Relaxed surfaces of PrFe2Si2 (I4/mmm)

Miller indices refer to the conventional cell with roughly a = 4.0 Å, c = 10.0 Å. A slab's termination, or an adsorbate's site, needn't be the most stable one. Unless it was free, the lattice is the bulk crystal's, which may come from another functional.

A (001) slab (8 Fe, 4 Pr and 8 Si atoms), relaxed in RPBE:
20
Lattice="5.7348 0 0 0 5.7348 0 0 0 25.4953" pbc="T T F"
Pr 0 0 8.123
Si 2.867 0 9.226
Si 0 2.867 9.226
Fe 1.458 1.458 10.269
Fe 4.277 1.458 10.269
Fe 1.458 4.277 10.269
Fe 4.277 4.277 10.269
Si 0 0 11.325
Si 2.867 2.867 11.403
Pr 2.867 0 12.748
Pr 0 2.867 12.748
Si 0 0 14.092
Si 2.867 2.867 14.171
Fe 1.41 1.41 15.227
Fe 4.325 1.41 15.227
Fe 1.41 4.325 15.227
Fe 4.325 4.325 15.227
Si 2.867 0 16.269
Si 0 2.867 16.269
Pr 2.867 2.867 17.372

A (001) slab with N added as an adsorbate (8 Fe, 1 N, 4 Pr and 8 Si atoms), relaxed in RPBE with the first 13 atoms held:
21
Lattice="5.7348 0 0 0 5.7348 0 0 0 25.4953" pbc="T T F"
Pr 0 0 6.873
Si 2.867 0 7.976
Si 0 2.867 7.976
Fe 1.458 1.458 9.019
Fe 4.277 1.458 9.019
Fe 1.458 4.277 9.019
Fe 4.277 4.277 9.019
Si 0 0 10.075
Si 2.867 2.867 10.153
Pr 2.867 0 11.498
Pr 0 2.867 11.498
Si 0 0 12.842
Si 2.867 2.867 12.921
Fe 1.409 1.42 13.92
Fe 1.409 4.315 13.92
Fe 4.336 1.433 13.956
Fe 4.336 4.302 13.956
Si 2.876 0 14.891
Si 0.019 2.867 15.116
Pr 2.736 2.867 16.402
N 0.494 2.867 16.754

A (001) slab with N added as an adsorbate (8 Fe, 1 N, 4 Pr and 8 Si atoms), relaxed in RPBE with the first 13 atoms held:
21
Lattice="5.7348 0 0 0 5.7348 0 0 0 25.4953" pbc="T T F"
Pr 0 0 6.873
Si 2.867 0 7.976
Si 0 2.867 7.976
Fe 1.458 1.458 9.019
Fe 4.277 1.458 9.019
Fe 1.458 4.277 9.019
Fe 4.277 4.277 9.019
Si 0 0 10.075
Si 2.867 2.867 10.153
Pr 2.867 0 11.498
Pr 0 2.867 11.498
Si 0 0 12.842
Si 2.867 2.867 12.921
Fe 1.407 1.428 13.936
Fe 4.328 1.428 13.936
Fe 1.407 4.307 13.936
Fe 4.328 4.307 13.936
Si 2.867 0 14.895
Si 0 2.867 15.106
Pr 2.867 2.867 16.351
N 0 2.867 16.797
